Relaxed structures: I4/mcm Cr5B3(001) on Fm-3m Cu(100)

1 cell of Cr5B3(001) on 5 of Cu(100), with [010] along [01-3]; the film is strained by +4.4% and +4.4% in the plane and −2.1% along its normal. The learned potential PET-MAD placed the film on the substrate, for up to three pairs of terminations. DFT then relaxed up to 6 Å on each side of the interface, with the rest of the substrate held and the rest of the film rigid, and the same atoms of each slab alone.

The interface (18 B, 30 Cr and 35 Cu atoms), relaxed in r2SCAN+rVV10:
83
Lattice="2.5239 5.0479 0 -5.0479 2.5239 0 0 0 40.32" pbc="T T F"
Cu -2.524 2.523 7.412
Cu 0 2.523 7.412
Cu -2.524 5.047 7.412
Cu 0 5.047 7.412
Cu -2.524 7.57 7.412
Cu -1.263 1.261 9.13
Cu -3.787 3.784 9.13
Cu -1.263 3.784 9.13
Cu 1.261 3.784 9.13
Cu -1.263 6.308 9.13
Cu 0.001 0.001 10.908
Cu -2.523 2.525 10.908
Cu 0.001 2.525 10.908
Cu -2.523 5.049 10.908
Cu 0.001 5.049 10.908
Cu -1.262 1.262 12.662
Cu -3.786 3.786 12.662
Cu -1.262 3.786 12.662
Cu 1.262 3.786 12.662
Cu -1.262 6.31 12.662
Cu -0.005 0.003 14.444
Cu -2.524 2.523 14.418
Cu 0.006 2.52 14.444
Cu -0.003 5.042 14.444
Cu -2.52 5.053 14.444
Cu -1.284 1.279 16.207
Cu -3.764 3.767 16.206
Cu -1.28 3.763 16.206
Cu 1.262 3.785 16.202
Cu -1.244 6.331 16.207
Cu -0.044 2.487 17.931
Cu -5.003 2.558 17.932
Cu -2.488 5.002 17.932
Cu -0.036 5.091 17.932
Cu -2.523 2.522 18.291
B 1.262 3.784 19.073
Cr -1.311 0.798 19.94
Cr -0.799 3.734 19.94
Cr -3.736 4.246 19.94
Cr -1.724 6.358 19.94
B -0.299 2.14 21.263
Cr -2.524 2.522 21.255
B -4.748 2.903 21.263
Cr 1.262 3.784 21.297
B -2.142 4.747 21.263
B -0.381 5.345 21.263
Cr -1.301 0.833 22.689
Cr -0.835 3.744 22.689
Cr -3.746 4.211 22.689
Cr -1.688 6.347 22.689
B -2.524 2.522 23.689
B 1.263 3.784 23.683
Cr -4.612 2.479 24.688
Cr -0.434 2.565 24.686
Cr -2.568 4.61 24.687
Cr 0.043 5.48 24.686
B -0.888 0.965 26.096
Cr -2.524 2.521 26.096
Cr 1.264 3.784 26.095
B -4.16 4.08 26.096
B -0.966 4.158 26.097
B -1.557 5.933 26.097
Cr -4.612 2.48 27.506
Cr -0.435 2.566 27.506
Cr -2.569 4.611 27.506
Cr 0.045 5.481 27.506
B -2.524 2.522 28.5
B 1.261 3.784 28.489
Cr -1.308 0.832 29.49
Cr -0.833 3.739 29.49
Cr -3.741 4.211 29.489
Cr -1.689 6.352 29.49
Cr 1.263 3.785 30.821
B -0.303 2.123 30.945
B -4.746 2.918 30.946
B -2.127 4.742 30.945
B -0.397 5.348 30.947
Cr -2.524 2.522 31.003
Cr -1.314 0.733 32.256
Cr -0.73 3.731 32.256
Cr -3.735 4.309 32.256
Cr -1.789 6.357 32.256
B 1.263 3.784 32.947

The strained slab of I4/mcm Cr5B3(001) alone (18 B and 30 Cr atoms), relaxed in r2SCAN+rVV10:
48
Lattice="2.5239 5.0479 0 -5.0479 2.5239 0 0 0 26.88" pbc="T T F"
B 1.262 3.783 6.57
Cr -1.333 0.725 7.294
Cr -0.729 3.711 7.294
Cr -3.714 4.316 7.294
Cr -1.794 6.377 7.294
B -0.303 2.125 8.573
Cr -2.523 2.521 8.591
B -4.744 2.916 8.573
B -2.128 4.741 8.574
B -0.395 5.348 8.574
Cr 1.263 3.782 8.702
Cr -1.295 0.845 10.04
Cr -0.848 3.749 10.04
Cr -3.752 4.196 10.04
Cr -1.675 6.34 10.04
B -2.523 2.52 11.039
B 1.263 3.782 11.033
Cr -4.612 2.478 12.031
Cr -0.434 2.564 12.031
Cr -2.567 4.609 12.031
Cr 0.044 5.479 12.03
B -0.888 0.964 13.44
Cr -2.523 2.52 13.44
Cr 1.264 3.783 13.439
B -4.16 4.079 13.44
B -0.966 4.157 13.441
B -1.556 5.932 13.441
Cr -2.569 4.609 14.85
Cr 0.045 5.479 14.85
Cr -4.612 2.479 14.85
Cr -0.435 2.565 14.85
B -2.524 2.521 15.844
B 1.261 3.782 15.833
Cr -1.307 0.831 16.834
Cr -0.833 3.738 16.834
Cr -3.741 4.21 16.833
Cr -1.689 6.351 16.834
Cr 1.263 3.783 18.165
B -0.303 2.122 18.29
Cr -2.523 2.52 18.347
B -4.746 2.916 18.29
B -2.127 4.741 18.29
B -0.397 5.347 18.291
Cr -1.314 0.732 19.6
Cr -0.73 3.73 19.6
Cr -3.735 4.308 19.6
Cr -1.789 6.356 19.6
B 1.263 3.783 20.291

The interface (18 B, 30 Cr and 35 Cu atoms), relaxed in r2SCAN+rVV10:
83
Lattice="2.5239 5.0479 0 -5.0479 2.5239 0 0 0 40.32" pbc="T T F"
Cu -2.524 2.523 7.45
Cu 0 2.523 7.45
Cu -2.524 5.047 7.45
Cu 0 5.047 7.45
Cu -2.524 7.57 7.45
Cu -1.263 1.261 9.168
Cu -3.787 3.784 9.168
Cu -1.263 3.784 9.168
Cu 1.261 3.784 9.168
Cu -1.263 6.308 9.168
Cu 0.001 0.001 10.946
Cu -2.523 2.525 10.946
Cu 0.001 2.525 10.946
Cu -2.523 5.049 10.946
Cu 0.001 5.049 10.946
Cu -1.262 1.262 12.7
Cu -3.786 3.786 12.7
Cu -1.262 3.786 12.7
Cu 1.262 3.786 12.7
Cu -1.262 6.31 12.7
Cu 0 0 14.462
Cu -2.519 2.519 14.482
Cu 0.004 2.529 14.482
Cu -2.529 5.043 14.482
Cu -0.005 5.052 14.482
Cu -1.242 1.246 16.247
Cu -3.802 3.765 16.247
Cu -1.262 3.786 16.248
Cu 1.277 3.807 16.247
Cu -1.283 6.325 16.247
Cu -2.535 2.505 17.971
Cu 0.019 2.513 17.971
Cu -2.544 5.058 17.971
Cu 0.01 5.067 17.971
Cu 2.523 5.047 18.22
Cr -1.214 1.657 19.924
Cr -3.391 3.737 19.924
Cr 0.865 3.834 19.924
Cr -1.312 5.913 19.924
B -2.809 2.158 21.238
B 0.364 2.239 21.239
Cr -1.263 3.785 21.212
Cr 2.523 5.047 21.207
B -2.891 5.331 21.239
B 0.283 5.413 21.239
Cr -1.223 1.697 22.656
Cr -3.352 3.745 22.655
Cr 0.825 3.825 22.656
Cr -1.303 5.874 22.656
B -1.263 3.785 23.646
B 2.522 5.047 23.644
Cr -0.044 2.088 24.655
Cr -2.96 2.566 24.654
Cr 0.434 5.003 24.655
Cr -2.482 5.483 24.654
Cr -0.002 0 26.062
B -1.638 1.558 26.065
B 0.965 3.411 26.064
Cr -1.264 3.785 26.063
B -3.49 4.159 26.063
B -0.888 6.013 26.064
Cr -0.043 2.089 27.474
Cr -2.961 2.567 27.473
Cr 0.435 5.002 27.473
Cr -2.48 5.482 27.473
B -1.264 3.785 28.471
B 2.522 5.047 28.47
Cr -1.219 1.699 29.478
Cr -3.351 3.738 29.478
Cr 0.825 3.832 29.476
Cr -1.31 5.874 29.477
Cr -1.264 3.786 30.776
Cr 2.521 5.048 30.776
B -2.812 2.119 30.95
B 0.403 2.237 30.948
B -2.93 5.332 30.948
B 0.284 5.45 30.949
Cr -1.124 1.728 32.304
Cr -3.32 3.648 32.305
Cr 0.794 3.921 32.306
Cr -1.404 5.844 32.305
B 0 0 32.89
B -1.264 3.786 32.89

The strained slab of I4/mcm Cr5B3(001) alone (18 B and 30 Cr atoms), relaxed in r2SCAN+rVV10:
48
Lattice="2.5239 5.0479 0 -5.0479 2.5239 0 0 0 26.88" pbc="T T F"
Cr -1.189 1.708 6.987
Cr -3.344 3.709 6.987
Cr 0.812 3.861 6.986
Cr -1.341 5.864 6.987
Cr -1.264 3.785 8.213
Cr 2.522 5.047 8.213
B -2.911 5.34 8.25
B -2.819 2.139 8.251
B 0.381 2.231 8.251
B 0.29 5.431 8.25
Cr -1.228 1.694 9.686
Cr -3.356 3.749 9.686
Cr 0.827 3.821 9.686
Cr -1.301 5.876 9.686
B -1.265 3.785 10.663
B 2.521 5.047 10.663
Cr -0.046 2.088 11.68
Cr -2.962 2.566 11.679
Cr 0.433 5.003 11.68
Cr -2.483 5.483 11.679
B -1.639 1.558 13.09
B 0.964 3.411 13.089
Cr -1.265 3.785 13.088
B -3.491 4.159 13.088
Cr 2.521 5.048 13.087
B -0.89 6.013 13.089
Cr -0.045 2.089 14.498
Cr -2.963 2.567 14.498
Cr 0.434 5.002 14.498
Cr -2.482 5.482 14.498
B -1.265 3.785 15.496
B 2.521 5.047 15.495
Cr -1.22 1.699 16.503
Cr -3.353 3.738 16.503
Cr 0.824 3.832 16.501
Cr -1.311 5.874 16.502
Cr -1.265 3.786 17.801
Cr 2.52 5.048 17.802
B -2.813 2.119 17.975
B 0.401 2.237 17.973
B -2.931 5.332 17.974
B 0.283 5.45 17.974
Cr -1.125 1.728 19.329
Cr -3.321 3.648 19.33
Cr 0.793 3.921 19.331
Cr -1.405 5.844 19.33
B -1.265 3.786 19.916
B 2.523 5.048 19.915

The interface (18 B, 30 Cr and 35 Cu atoms), relaxed in r2SCAN+rVV10:
83
Lattice="2.5239 5.0479 0 -5.0479 2.5239 0 0 0 38.4" pbc="T T F"
Cu -2.524 2.523 6.692
Cu 0 2.523 6.692
Cu -2.524 5.047 6.692
Cu 0 5.047 6.692
Cu -2.524 7.57 6.692
Cu -1.263 1.261 8.41
Cu -3.787 3.784 8.41
Cu -1.263 3.784 8.41
Cu 1.261 3.784 8.41
Cu -1.263 6.308 8.41
Cu 0.001 0.001 10.188
Cu -2.523 2.525 10.188
Cu 0.001 2.525 10.188
Cu -2.523 5.049 10.188
Cu 0.001 5.049 10.188
Cu -1.262 1.262 11.942
Cu -3.786 3.786 11.942
Cu -1.262 3.786 11.942
Cu 1.262 3.786 11.942
Cu -1.262 6.31 11.942
Cu -5.044 2.522 13.709
Cu -2.527 2.519 13.709
Cu -0.001 2.524 13.734
Cu -2.523 5.053 13.71
Cu -0.006 5.051 13.709
Cu -1.297 1.244 15.472
Cu -3.767 3.754 15.47
Cu -1.283 3.819 15.472
Cu 1.292 3.807 15.47
Cu -1.263 6.311 15.519
Cu 0.001 2.523 17.063
Cu -0.036 0.029 17.326
Cu -2.499 2.558 17.329
Cu -2.555 5.021 17.327
Cu 0.025 5.021 17.33
B -1.27 6.314 18.543
B -0.014 2.53 18.945
Cr -1.705 1.343 19.425
Cr -3.874 3.36 19.424
Cr 1.682 3.713 19.423
Cr -1.196 4.223 19.425
B -0.395 0.29 20.776
B -2.25 2.913 20.776
B -2.821 4.669 20.776
B 0.373 4.767 20.777
Cr -1.273 6.315 20.79
Cr -0.012 2.529 20.981
Cr -1.711 1.3 22.216
Cr -3.831 3.354 22.215
Cr 1.688 3.757 22.215
Cr -1.24 4.228 22.216
B -0.012 2.529 23.242
B -1.274 6.315 23.221
Cr 0.032 0.441 24.219
Cr -2.1 2.485 24.22
Cr -0.055 4.618 24.22
Cr -2.971 5.096 24.219
B -1.569 0.893 25.628
Cr -0.012 2.53 25.627
B -3.423 3.494 25.629
B -1.648 4.088 25.63
B 1.548 4.165 25.628
Cr -1.274 6.314 25.628
Cr 0.033 0.44 27.038
Cr -2.099 2.484 27.038
Cr -0.054 4.619 27.038
Cr -2.971 5.097 27.038
B -0.01 2.528 28.037
B -1.273 6.314 28.037
Cr -1.707 1.307 29.012
Cr -3.839 3.357 29.014
Cr 1.686 3.75 29.014
Cr -1.231 4.226 29.013
B -0.4 0.295 30.466
Cr -0.01 2.529 30.518
B -2.243 2.917 30.461
B -2.825 4.665 30.458
B 0.377 4.76 30.462
Cr -1.27 6.316 30.517
Cr -1.716 1.312 31.752
Cr -3.845 3.36 31.753
Cr 1.687 3.737 31.752
Cr -1.228 4.229 31.752

The strained slab of I4/mcm Cr5B3(001) alone (18 B and 30 Cr atoms), relaxed in r2SCAN+rVV10:
48
Lattice="2.5239 5.0479 0 -5.0479 2.5239 0 0 0 26.88" pbc="T T F"
B -0.017 2.532 6.978
B -1.279 6.318 6.978
Cr -1.745 1.408 7.584
Cr -3.941 3.328 7.584
Cr 1.712 3.657 7.584
Cr -1.14 4.261 7.584
B -0.416 0.296 8.908
B -2.253 2.932 8.908
B -2.828 4.656 8.908
B 0.383 4.769 8.908
Cr -0.016 2.532 9.088
Cr -1.279 6.318 9.088
Cr -1.708 1.298 10.38
Cr -3.829 3.365 10.38
Cr 1.675 3.767 10.38
Cr -1.252 4.224 10.381
B -0.017 2.533 11.396
B -1.278 6.318 11.396
Cr 0.027 0.444 12.378
Cr -2.105 2.488 12.379
Cr -0.06 4.621 12.379
Cr -2.975 5.099 12.378
B -1.574 0.896 13.788
Cr -0.017 2.534 13.787
B -3.427 3.498 13.788
B -1.653 4.091 13.789
B 1.543 4.168 13.787
Cr -1.279 6.318 13.787
Cr 0.029 0.444 15.197
Cr -2.104 2.487 15.197
Cr -0.058 4.622 15.198
Cr -2.976 5.1 15.197
B -0.015 2.531 16.196
B -1.278 6.318 16.196
Cr -1.712 1.311 17.172
Cr -3.843 3.36 17.173
Cr 1.681 3.754 17.173
Cr -1.236 4.229 17.173
B -0.405 0.298 18.625
B -2.248 2.92 18.621
B -2.83 4.669 18.618
B 0.372 4.763 18.621
Cr -0.015 2.532 18.677
Cr -1.275 6.32 18.676
Cr -1.721 1.316 19.912
Cr -3.85 3.364 19.912
Cr 1.682 3.741 19.911
Cr -1.233 4.232 19.912
